Relaxed structures: amorphous Si59Na21P13Ge7 oxide

A learned potential made each cell by melting and quenching, and DFT then relaxed it at 0 K.

A cell of the glass, with its volume free (Ge2Na7O62P5Si21), relaxed in r2SCAN+rVV10:
97
Lattice="11.2351 0 0 0 11.2351 0 0 0 11.2351" pbc="T T T"
Na 1.043 8.327 0.137
Si 0.997 1.989 0.197
O 2.383 1.237 0.46
O 4.598 11.187 0.539
O 8.452 8.619 0.842
P 6.86 8.773 0.825
O 8.922 2.591 1.042
O 2.227 5.183 1.099
Si 7.353 2.983 1.326
O 6.136 7.611 1.344
O 10.039 0.243 1.363
O 6.558 1.541 1.52
O 0.23 2.357 1.577
O 6.635 10.083 1.645
Si 5.72 0.199 1.661
Si 9.978 1.788 1.968
O 0.343 7.947 2.154
O 4.026 3.979 2.439
P 3.102 5.104 2.392
O 3.778 6.53 2.395
O 7.146 3.952 2.54
Na 9.589 9.62 2.569
Na 6.657 6.076 2.888
O 5.066 0.299 3.163
O 4.468 9 3.266
O 9.572 1.831 3.499
O 2.109 5.154 3.597
Si 3.711 7.636 3.599
P 0.606 8.106 3.604
Na 5.63 2.676 3.742
O 2.177 8.059 3.894
O 8.264 10.739 3.958
Si 4.495 10.382 4.127
O 11.225 9.274 4.277
O 0.171 6.775 4.38
Si 8.529 0.952 4.531
O 2.967 10.802 4.515
O 0.772 1.326 4.57
Na 8.047 4.08 4.681
Si 1.258 5.688 4.896
O 4.349 6.882 4.895
O 7.415 1.953 4.997
O 7.559 6.381 4.956
Si 2.098 0.673 5.252
O 0.451 4.425 5.447
Na 9.411 9.642 5.497
O 5.291 10.132 5.496
O 3.037 1.97 5.584
O 4.885 3.643 5.676
O 9.669 0.646 5.816
Si 11.164 1.111 5.997
O 2.163 6.335 6.083
Si 3.682 6.849 6.396
Si 7.59 6.961 6.398
P 4.089 2.695 6.459
O 1.221 0.165 6.576
O 9.151 7.638 6.709
Si 11.033 3.959 6.841
O 9.452 4.346 6.845
O 6.58 8.194 6.773
Si 5.345 9.225 6.839
O 0 2.389 6.999
O 3.93 8.369 6.953
O 4.886 1.536 7.103
O 4.272 5.872 7.532
O 3.259 3.417 7.599
O 7.452 5.855 7.609
O 10.448 9.6 7.622
P 9.861 8.288 7.933
Si 8.489 4.739 8.116
O 0.495 4.779 8.063
O 5.527 10.239 8.09
O 11.002 7.315 8.405
Si 3.986 4.613 8.5
Ge 5.077 0.603 8.596
O 7.808 3.416 8.683
Na 1.187 10.413 8.717
O 8.765 8.266 9.03
O 5.317 3.956 9.057
Si 11.005 5.815 9.072
O 9.479 5.355 9.278
O 3.557 0.607 9.421
O 6.249 1.476 9.52
Si 6.544 3.071 9.629
O 3.065 5.065 9.75
O 8.694 11.18 10.287
O 0.68 5.928 10.409
Ge 8.623 9.386 10.398
O 0.046 1.052 10.451
O 6.759 9.154 10.545
O 1.273 3.366 10.628
O 10.509 9.632 10.694
O 2.336 9.953 10.739
Si 1.854 4.841 10.784
Si 3.193 0.011 10.946
Si 10.186 11.212 10.992
O 6.801 3.541 11.129

A cell of the glass, with its volume free (Ge3Na8O62P4Si21), relaxed in r2SCAN+rVV10:
98
Lattice="11.0749 0 0 0 11.0749 0 0 0 11.0749" pbc="T T T"
Si 8.374 0.679 0.137
Si 10.546 2.63 0.112
O 1.72 4.887 0.255
Si 3.358 1.03 0.603
Si 5.612 4.893 0.717
Si 6.158 7.862 0.803
O 1.766 0.792 0.923
Si 2.283 6.269 0.875
O 4.747 8.602 0.906
O 2.085 9.303 0.89
Na 10.318 7.862 1.067
O 5.968 6.345 1.359
O 10.974 2.774 1.594
O 10.788 10.112 1.621
Si 1.313 10.486 1.626
O 8.523 0.4 1.735
O 7.281 8.531 1.773
O 5.098 3.906 1.886
O 1.105 6.918 1.899
O 4.17 1.405 1.991
O 3.268 6.005 2.178
Si 9.624 10.725 2.619
Si 4.75 2.649 2.855
Na 10.863 4.407 2.974
Si 2.205 6.854 3.187
O 1.771 10.624 3.191
P 7.328 8.99 3.299
O 8.857 9.458 3.322
O 6.371 10.102 3.54
O 6.172 2.298 3.571
Na 5.026 6.822 3.592
O 10.464 0.441 3.744
Na 4.083 9.97 3.787
O 2.975 8.014 3.879
O 3.665 3.001 4.034
O 1.451 5.78 4.156
O 7.157 7.779 4.166
Si 0.856 0.189 4.395
O 9.438 5.428 4.37
O 1.589 1.538 4.845
O 8.219 0.94 5.008
O 10.439 7.666 4.983
Ge 6.639 1.658 5.113
Si 2.671 2.651 5.282
Na 7.115 5.324 5.353
P 9.793 6.288 5.538
O 0.831 10.082 5.525
O 5.374 0.596 5.709
Si 1.483 5.486 5.743
O 5.014 6.118 5.703
O 1.913 3.947 5.845
Ge 10.591 9.073 6.027
O 9.046 9.921 6.076
O 6.747 3.065 6.222
O 11.038 5.65 6.321
P 8.903 0.44 6.385
Na 7.207 8.333 6.424
O 10.27 1.015 6.501
O 2.429 6.523 6.545
O 8.695 6.586 6.501
O 3.454 2.1 6.578
Si 4.062 6.826 6.721
O 4.327 8.448 6.85
Si 4.558 1.04 7.064
O 7.916 0.596 7.48
O 10.903 8.347 7.601
O 3.877 10.826 7.697
Si 6.433 3.017 7.838
O 5.529 1.712 8.157
O 5.478 4.264 8.208
Si 4.493 9.406 8.157
O 4.203 6.436 8.324
O 6.113 9.491 8.458
Na 10.964 1.086 8.607
O 8.638 8.714 8.678
O 7.734 3.232 8.756
Na 1.695 7.166 8.849
O 2.826 4.269 8.852
Si 4.293 4.984 8.996
P 10.221 8.756 8.998
O 10.632 10.137 9.318
O 3.61 8.936 9.399
Si 7.33 9.235 9.512
O 10.596 7.657 9.938
O 0.657 2.733 10.002
Ge 2.163 3.537 10.304
Si 7.887 3.348 10.368
O 6.821 7.968 10.411
O 7.762 10.453 10.471
O 4.516 5.066 10.61
O 9.83 1.196 10.707
O 9.407 3.728 10.713
O 3.399 2.387 10.77
O 2.817 7.312 10.879
O 7.376 1.935 11.013
O 6.955 4.461 11.043
Si 3.438 9.03 11.05
O 3.915 10.748 11.04

A cell of the glass, with its volume free (Ge3Na7O64P5Si21), relaxed in r2SCAN+rVV10:
100
Lattice="11.5166 0 0 0 11.5166 0 0 0 11.5166" pbc="T T T"
O 9.343 1.753 0.015
O 4.494 6.083 0.16
O 11.381 10.572 0.227
O 4.696 1.273 0.314
O 5.23 10.223 0.298
Si 5.844 0.18 0.606
Si 4.834 2.879 0.607
O 9.051 4.236 0.602
O 3.261 8.179 0.828
O 2.188 5.881 1.13
Si 9.496 2.832 1.227
P 3.563 6.761 1.223
O 9.031 10.859 1.177
O 6.204 3.124 1.451
O 3.565 3.388 1.459
O 11.021 2.816 1.731
Si 10.559 10.574 1.667
O 6.385 0.403 2.133
O 1.774 1.637 2.267
O 10.812 9.211 2.446
O 8.626 2.302 2.489
O 11.072 0.268 2.563
Ge 6.923 2.037 2.617
O 4.049 6.599 2.635
Na 4.588 8.959 2.636
Si 0.22 1.713 2.683
Si 2.868 2.73 2.75
O 3.968 1.937 3.615
O 2.073 3.857 3.641
Na 1.99 6.32 3.698
Si 11.12 8.886 4.015
O 11.088 7.285 4.129
O 0.099 2.206 4.222
O 6.47 2.374 4.243
O 8.757 5.915 4.467
Na 6.654 6.825 4.505
O 1.08 9.328 4.469
O 11.356 4.838 4.574
O 6.065 9.092 4.562
O 3.564 9.85 4.646
Si 0.815 3.58 4.686
Si 5.074 1.717 4.773
Si 10.252 6.041 4.827
O 9.965 9.719 4.818
O 5.346 0.182 5.064
Si 5.09 10.099 5.246
Si 2.3 9.367 5.561
O 2.597 7.709 5.885
O 4.603 2.527 6.073
O 1.437 3.331 6.141
O 4.937 6.699 6.1
P 9.721 10.083 6.35
O 10.55 6.329 6.466
O 2.814 5.462 6.737
P 3.612 6.829 6.732
O 8.291 10.027 6.698
O 10.51 11.28 6.749
O 4.947 9.944 6.898
O 2.09 10.148 6.898
O 10.503 8.77 6.982
Na 6.752 8.438 7.216
Si 2.063 4.164 7.383
P 10.008 7.355 7.468
Si 4.464 2.371 7.666
O 8.585 7.27 7.812
Na 0.985 0.306 7.879
O 4.271 0.808 8.036
O 3.151 3.209 8.119
Na 9.736 1.268 8.238
O 3.627 7.389 8.16
Si 4.605 10.764 8.244
O 5.791 2.991 8.357
O 0.858 4.559 8.353
O 10.963 7.138 8.707
Na 1.814 8.74 8.665
O 5.286 5.519 9.065
O 0.103 2.117 9.159
O 5.914 10.457 9.23
O 0.192 10.133 9.298
O 3.601 10.1 9.427
Si 0.13 3.643 9.524
Si 5.901 4.109 9.534
O 10.099 4.25 9.664
Ge 4.205 6.629 9.908
O 7.455 4.181 9.974
O 2.442 6.293 10.037
O 9.536 11.167 10.12
O 5.206 8.066 10.176
Si 4.951 9.627 10.307
Ge 10.332 7.167 10.353
P 10.734 10.165 10.38
Si 8.848 4.714 10.576
O 8.85 6.346 10.643
O 4.94 3.587 10.713
O 9.95 8.853 10.683
O 0.922 4.216 10.877
O 7.14 0.409 11.152
Si 1.445 5.718 11.192
O 0.15 6.717 11.332
Si 8.706 0.289 11.41

A cell of the glass, with its volume free (Ge2Na8O62P4Si22), relaxed in r2SCAN+rVV10:
98
Lattice="11.2967 0 0 0 11.2967 0 0 0 11.2967" pbc="T T T"
Si 0.759 0.36 0.101
O 2.353 0.584 0.103
O 11.105 5.521 0.445
Si 3.911 0.822 0.478
Na 3.744 4.529 0.554
P 2.966 7.958 0.949
O 2.824 6.47 1.028
O 4.534 8.304 0.991
O 9.035 3.024 1.109
O 3.926 2.225 1.3
O 8.514 6.914 1.251
O 4.627 10.928 1.315
O 0.214 10.856 1.386
O 6.841 9.32 1.778
Si 5.224 9.52 1.836
Na 1.171 5.396 2.263
O 2.416 8.587 2.322
O 9.319 0.823 2.361
Si 8.685 2.288 2.503
O 9.5 9.625 2.532
Si 10.421 10.965 2.561
O 7.096 2.125 2.827
Si 3.318 2.442 2.827
Si 8.497 6.428 2.769
O 2.108 1.349 3.014
O 2.845 3.925 3.026
Si 7.982 9.26 2.951
O 7.252 5.443 3.196
O 9.867 5.683 3.238
O 4.688 9.353 3.372
O 8.161 7.785 3.648
O 9.384 3.074 3.732
Si 3.109 9.113 3.706
O 4.569 1.926 3.788
O 11.244 11.282 3.91
O 7.387 10.286 4.013
Si 6.118 2.162 4.135
Si 1.493 0.473 4.264
O 2.414 10.421 4.281
Si 9.896 4.487 4.404
O 6.267 3.609 4.837
Si 7.09 4.964 4.756
O 2.972 7.949 4.83
O 11.252 4.305 5.142
Na 2.04 3.523 5.247
O 6.612 1.098 5.26
O 8.609 4.942 5.361
Si 7.101 10.881 5.456
O 1.464 1.297 5.609
O 6.347 6.045 5.71
Na 10.487 1.723 5.974
Na 8.549 7.313 6.093
O 5.971 10.02 6.246
O 8.509 10.675 6.251
Si 3.107 7.963 6.43
O 0.658 9.624 6.642
O 10.614 7.409 6.721
O 4.249 6.97 6.915
O 3.512 9.436 6.991
Na 0.385 5.282 7.096
Si 5.511 6.018 7.101
O 1.756 7.42 7.158
P 0.4 8.291 7.232
Na 2.02 0.018 7.33
O 2.5 4.434 7.256
O 4.996 4.544 7.511
Si 4.937 10.042 7.492
O 9.03 1.967 7.572
Si 8.489 10.286 7.828
O 4.542 0.254 7.884
O 7.95 8.736 7.91
P 3.592 4.226 8.244
O 6.462 6.65 8.243
O 3.715 2.667 8.493
O 9.915 10.303 8.522
O 7.486 11.288 8.599
Si 8.046 1.587 8.71
O 6.577 2.368 8.721
O 5.485 9.107 8.704
Si 6.765 8.118 8.849
O 0.313 8.385 8.831
Ge 5.048 1.599 8.89
O 0.404 5.444 9.258
O 3.566 4.953 9.552
Si 10.805 9.551 9.639
Na 2.091 6.753 9.772
O 9.413 6.178 9.96
O 10.065 3.83 10.147
O 0.494 10.72 10.109
O 8.685 1.622 10.229
P 10.696 5.262 10.333
O 7.282 7.993 10.365
O 4.85 1.007 10.492
O 9.931 8.869 10.832
Si 9.755 2.513 11.029
Ge 8.851 7.491 10.955
O 2.334 8.625 11.085
O 11.172 1.731 11.288

A cell of the glass, with its volume free (Ge3Na7O64P5Si21), relaxed in r2SCAN+rVV10:
100
Lattice="11.2744 0 0 0 11.2744 0 0 0 11.2744" pbc="T T T"
Na 8.071 3.759 0.081
O 9.823 0.307 0.297
Ge 0.193 0.792 0.425
Si 6.407 0.326 0.55
O 4.885 4.751 0.469
P 0.646 5.485 0.751
O 0.209 6.993 0.918
O 7.194 1.669 1.038
O 10.32 9.268 1.145
Ge 8.851 10.22 1.117
O 1.425 10.965 1.063
O 10.606 4.677 1.226
O 0.474 2.217 1.433
O 1.754 5.089 1.658
O 6.173 6.715 1.719
O 7.877 8.686 1.674
Si 5.399 5.25 1.839
O 5.626 11.044 1.846
Si 11.059 8.136 1.979
Si 10.75 3.293 2.103
O 3.459 9.644 2.131
O 9.252 2.688 2.151
Si 8.152 1.525 2.37
Si 1.932 10.169 2.375
O 6.602 4.3 2.504
Si 6.903 7.855 2.618
O 1.098 8.81 2.643
O 8.592 11.258 2.586
Si 4.849 10.081 2.85
O 4.261 5.375 3.076
O 10.197 7.476 3.15
O 5.677 8.742 3.251
O 11.18 3.607 3.626
O 7.263 1.967 3.651
O 1.948 11.061 3.749
Si 6.576 3.412 3.852
O 7.689 7.184 3.887
O 5.025 3.199 4.288
O 2.457 3.5 4.25
Si 3.857 4.319 4.253
O 4.492 10.777 4.259
Si 9.191 7.56 4.384
Na 3.819 7.446 4.534
Si 0.939 3.328 4.817
O 7.385 4.186 5.038
O 9.084 9.055 5.014
Si 3.022 10.888 4.976
O 0.492 1.881 5.475
O 9.808 6.533 5.455
O 3.968 5.315 5.573
O 2.694 9.462 5.698
O 10.201 0.01 5.794
O 3.115 0.954 5.874
O 0.77 4.417 5.983
Si 9.124 10.131 6.196
O 5.643 1.354 6.28
O 7.641 10.796 6.404
O 8.141 2.089 6.458
Si 7.93 3.68 6.464
P 11.272 0.871 6.572
Si 4.153 1.682 6.84
O 4.103 7.719 6.766
Si 7.077 0.961 6.906
O 3.789 3.254 6.933
O 9.216 4.491 6.939
Si 9.737 6.02 6.973
O 1.065 0.042 7.129
Si 3.792 4.868 7.131
P 3.245 8.909 7.175
Na 6.002 8.945 7.278
O 6.753 3.961 7.55
O 10.437 1.601 7.641
Si 0.953 4.762 7.559
O 9.518 9.397 7.594
O 8.715 7.028 7.714
O 4.11 10.059 7.675
O 2.424 5.398 7.775
O 11.141 5.964 7.78
O 2.07 8.633 8.068
O 4.882 5.216 8.332
O 4.148 1.305 8.443
O 6.822 0.972 8.517
O 0.885 3.449 8.463
P 8.851 8.354 8.614
P 6.137 4.461 8.879
O 7.439 8.723 8.912
Na 2.294 10.938 8.937
Ge 10.932 2.401 9.202
Si 5.506 1.507 9.3
Na 0.69 7.439 9.452
O 5.671 3.135 9.566
O 7.006 5.276 9.733
O 9.785 8.115 9.734
O 9.626 3.009 10.025
O 0.74 1.228 10.069
O 0.9 5.327 10.559
O 5.325 0.767 10.704
Na 7.099 7.413 10.8
Na 2.926 4.281 11.024
O 7.471 10.531 11.27

A cell of the glass, with its volume free (Ge2Na9O65P5Si22), relaxed in r2SCAN+rVV10:
103
Lattice="11.3974 0 0 0 11.3974 0 0 0 11.3974" pbc="T T T"
O 9.01 10.334 0.291
O 0.143 11.113 0.566
O 1.966 7.313 0.759
Si 1.383 0.655 1.04
Si 11.342 3.422 0.994
O 9.057 7.719 1.002
O 0.752 2.122 1.4
O 0.984 4.694 1.396
O 5.872 5.618 1.424
O 10.047 3.531 1.92
O 2.241 0.122 2.215
O 3.345 4.5 2.228
Si 1.46 7.635 2.236
O 11.29 7.835 2.333
Na 9.008 0.002 2.37
Si 9.732 7.421 2.468
Ge 5.072 4.745 2.647
P 1.904 4.813 2.626
O 5.465 3.033 2.842
O 9.494 5.876 2.772
O 7.339 1.359 2.853
O 2.311 8.811 2.912
O 7.731 3.907 2.95
O 1.839 6.266 3.129
Si 9.346 4.314 3.173
Na 3.704 1.271 3.348
P 6.916 2.657 3.381
O 1.371 3.891 3.691
O 9.234 8.232 3.778
O 4.651 7.999 3.851
Na 0.886 11.111 4.086
O 5.457 5.522 4.158
Si 3.312 8.843 4.166
O 10.053 0.218 4.34
O 9.808 4 4.624
O 3.672 10.377 4.565
Si 5.577 7.02 4.753
O 7.032 7.671 4.823
O 1.82 1.75 4.859
O 6.771 2.745 4.924
P 2 3.203 5.167
O 3.4 3.751 5.2
Si 8.48 8.292 5.218
O 0.377 9.159 5.271
O 5.732 0.418 5.375
Na 10.787 2.207 5.382
O 2.626 8.038 5.416
O 8.476 9.819 5.692
Si 9.323 11.226 5.681
Si 4.532 10.881 5.876
Si 6.734 1.538 6.103
O 8.222 0.939 6.151
O 1.051 3.79 6.172
Na 10.69 5.339 6.161
P 1.213 8.318 6.15
O 5.066 6.897 6.304
O 0.748 6.985 6.636
O 8.97 7.416 6.553
O 5.048 9.543 6.608
O 3.548 0.344 6.801
Na 5.033 3.971 6.79
Na 2.504 5.547 6.792
O 10.408 11.301 6.918
O 6.186 2.154 7.425
Si 5.186 8.129 7.381
O 1.737 9.177 7.377
O 6.654 8.167 8.037
O 1.26 0.552 8.078
Ge 8.163 7.314 8.148
Si 2.835 0.395 8.234
Si 11.062 0.422 8.279
O 3.719 4.689 8.408
O 7.998 5.582 8.371
O 3.937 7.985 8.4
O 10.588 1.959 8.624
Si 2.675 8.969 8.698
O 3.495 1.647 9.046
O 3.227 10.443 9.052
O 10.653 10.853 9.507
Na 6.167 2.351 9.617
O 8.618 3.34 9.616
O 8.966 7.965 9.584
Si 8.012 4.826 9.829
Si 3.139 4.88 9.841
O 1.769 5.781 9.942
O 1.764 8.419 9.87
Si 9.987 2.559 10.002
O 6.532 4.588 10.435
O 2.626 3.428 10.543
P 3.303 2.034 10.561
Si 1.297 7.118 10.688
O 6.356 7.208 10.748
O 11.002 3.555 10.813
O 8.982 5.629 10.834
O 4.141 5.556 10.925
O 11.104 7.137 10.854
Si 9.504 7.157 10.923
O 2.234 1.021 11.033
O 9.677 1.351 11.017
Si 10.172 11.159 11.053
Si 5.711 5.857 11.18
Na 7.235 9.141 11.212
O 4.599 2.008 11.263
